Relaxed surfaces of Ta4CoBe (I422)

Miller indices refer to the conventional cell with roughly a = 6.1 Å, c = 4.9 Å. A slab's termination, or an adsorbate's site, needn't be the most stable one. Unless it was free, the lattice is the bulk crystal's, which may come from another functional.

A (211) slab (4 Be, 4 Co and 16 Ta atoms), relaxed in r2SCAN with the first 13 atoms held:
24
Lattice="4.9526 0 0 1.487 7.6346 0 0 0 23.2279" pbc="T T F"
Be 2.638 5.937 6.27
Ta 5.086 2.404 6.592
Ta 2.492 0.428 6.83
Ta 5.122 5.439 6.895
Co 0.002 0.005 7.2
Ta 2.583 3.466 7.252
Be 3.797 1.724 8.579
Ta 2.743 5.849 8.792
Ta 5.118 3.887 9.132
Ta 1.321 1.284 9.217
Ta 5.184 6.957 9.557
Co 2.642 3.448 9.769
Be 1.487 5.171 10.959
Ta 3.884 1.673 11.166
Ta 2.816 7.368 11.513
Ta 3.934 4.721 11.578
Ta 1.385 2.796 11.947
Co 5.283 6.93 12.216
Be 2.641 1.029 13.337
Ta 1.51 5.108 13.509
Ta 3.963 3.219 13.846
Ta 0.205 0.621 13.857
Ta 3.925 6.218 14.113
Co 1.443 2.715 14.495

A (211) slab with O added as an adsorbate (4 Be, 4 Co, 1 O and 16 Ta atoms), relaxed in r2SCAN with the first 13 atoms held:
25
Lattice="4.9526 0 0 1.487 7.6346 0 0 0 23.2279" pbc="T T F"
Co 1.447 2.686 6.245
Ta 3.952 6.207 6.613
Ta 0.213 0.589 6.87
Ta 3.977 3.191 6.886
Ta 1.53 5.097 7.226
Be 2.651 1 7.404
Co 5.284 6.895 8.579
Ta 1.387 2.77 8.792
Ta 3.963 4.731 9.132
Ta 2.808 7.335 9.217
Ta 3.898 1.662 9.557
Be 1.487 5.171 9.769
Co 2.642 3.448 10.959
Ta 5.182 6.96 11.22
Ta 1.34 1.223 11.542
Ta 5.138 3.858 11.576
Ta 2.744 5.78 11.949
Be 3.818 1.701 12.103
Ta 2.633 3.452 13.507
Co 1.509 7.57 13.541
Ta 2.575 0.42 13.903
Ta 5.164 5.331 13.893
Ta 5.085 2.303 14.185
Be 2.749 6.012 14.422
O 1.13 3.855 14.965

A (211) slab with O added as an adsorbate (4 Be, 4 Co, 1 O and 16 Ta atoms), relaxed in r2SCAN with the first 13 atoms held:
25
Lattice="4.9526 0 0 1.487 7.6346 0 0 0 23.2279" pbc="T T F"
Be 2.638 5.937 6.27
Ta 5.086 2.404 6.592
Ta 2.492 0.428 6.83
Ta 5.122 5.439 6.895
Co 0.002 0.005 7.2
Ta 2.583 3.466 7.252
Be 3.797 1.724 8.579
Ta 2.743 5.849 8.792
Ta 5.118 3.887 9.132
Ta 1.321 1.284 9.217
Ta 5.184 6.957 9.557
Co 2.642 3.448 9.769
Be 1.487 5.171 10.959
Ta 3.866 1.669 11.166
Ta 2.812 7.369 11.52
Ta 3.951 4.727 11.567
Ta 1.372 2.786 11.961
Co 5.282 6.925 12.194
Be 2.656 1.051 13.355
Ta 1.461 5.096 13.543
Ta 0.195 0.555 13.882
Ta 4.016 3.245 13.864
Ta 3.914 6.245 14.167
Co 1.36 2.608 14.524
O 2.927 4.598 14.944

A (211) slab with O added as an adsorbate (4 Be, 4 Co, 1 O and 16 Ta atoms), relaxed in r2SCAN with the first 13 atoms held:
25
Lattice="4.9526 0 0 1.487 7.6346 0 0 0 23.2279" pbc="T T F"
Co 1.447 2.686 6.245
Ta 3.952 6.207 6.613
Ta 0.213 0.589 6.87
Ta 3.977 3.191 6.886
Ta 1.53 5.097 7.226
Be 2.651 1 7.404
Co 5.284 6.895 8.579
Ta 1.387 2.77 8.792
Ta 3.963 4.731 9.132
Ta 2.808 7.335 9.217
Ta 3.898 1.662 9.557
Be 1.487 5.171 9.769
Co 2.642 3.448 10.959
Ta 5.183 6.941 11.217
Ta 1.336 1.244 11.517
Ta 5.132 3.856 11.607
Ta 2.733 5.807 11.946
Be 3.801 1.679 12.094
Co 1.516 7.574 13.435
Ta 2.584 3.412 13.457
Ta 2.506 0.461 14.001
Ta 5.187 5.396 13.972
Ta 5.095 2.347 14.085
Be 2.655 5.933 14.603
O 3.996 6.44 15.211
